Relaxed point defects in Mn3FeSi4 (R3)

Each is one defect in a periodic cell, named by the atoms that it adds and removes. Nearby atoms may have rearranged, and its site needn't be the most stable one. Unless it was free, the lattice is the bulk crystal's, which may come from another functional.

Sn in place of one Si atom (Fe9Mn27Si35Sn, net moment 65.2 μB), relaxed in r2SCAN:
72
Lattice="3.2105 -5.5607 7.794 -6.421 0 7.794 -3.2105 -5.5607 -7.794" pbc="T T T"
Si -3.194 -5.619 -6.011
Fe -3.154 -5.678 -3.729
Mn -1.595 -7.534 -2.601
Mn -5.713 -5.964 -2.602
Mn -2.22 -3.179 -2.49
Si -3.813 -7.068 -1.833
Si -1.591 -5.355 -1.815
Si -4.179 -4.292 -1.799
Mn -2.329 -6.872 0.018
Mn -4.801 -5.678 0.001
Mn -2.513 -4.107 0.009
Si -1.655 -9.027 0.715
Si -4.232 -8.007 0.715
Si -7.009 -5.213 0.729
Si -4.834 -3.478 0.742
Si -0.606 -5.172 0.755
Si -0.989 -2.432 0.751
Fe -6.431 -7.427 1.421
Fe 0.024 -7.359 1.355
Fe -3.212 -1.856 1.439
Si -3.223 -5.512 1.767
Mn -2.375 -10.648 2.57
Mn -4.814 -9.378 2.582
Mn -2.625 -7.767 2.554
Mn -5.523 -5.03 2.589
Mn 0.881 -5.038 2.609
Mn -7.877 -3.841 2.581
Mn -1.598 -3.806 2.598
Mn -5.708 -2.271 2.588
Mn 0.699 -2.296 2.601
Sn -0.59 -8.919 3.346
Si -7.385 -6.179 3.347
Si -4.877 -7.192 3.355
Si -1.035 -6.109 3.354
Si -3.81 -3.342 3.354
Si -1.614 -1.636 3.358
Fe -3.235 -5.563 4.022
Si -3.252 -9.261 4.356
Si -6.36 -3.713 4.38
Si -0.011 -3.708 4.368
Mn -5.544 -8.745 5.199
Mn -5.714 -5.984 5.201
Mn 0.689 -5.991 5.188
Mn -2.327 -3.174 5.201
Mn -4.787 -1.96 5.203
Mn -1.626 -7.481 5.262
Si -4.202 -4.296 5.948
Si 2.212 -4.302 5.944
Si -4.832 -10.894 5.953
Si -3.833 -7.062 5.956
Si -1.63 -5.313 5.954
Si -6.996 -1.461 5.956
Fe -3.211 -9.277 6.604
Fe -6.409 -3.697 6.626
Fe -0.004 -3.712 6.609
Si -6.428 -7.41 6.942
Si 0.001 -7.395 6.988
Si -3.208 -1.851 6.968
Mn -5.731 -9.683 7.811
Mn -2.314 -6.875 7.79
Mn -4.81 -5.675 7.798
Mn 1.629 -5.662 7.798
Mn -2.532 -4.13 7.795
Mn -5.518 -1.328 7.797
Si -4.19 -8.003 8.529
Si -0.609 -5.196 8.519
Si -4.834 -3.486 8.55
Si -3.216 -5.563 9.566
Si -4.766 -7.179 11.136
Si -3.817 -3.357 11.143
Si -1.014 -6.153 11.152
Fe -3.205 -5.551 11.82
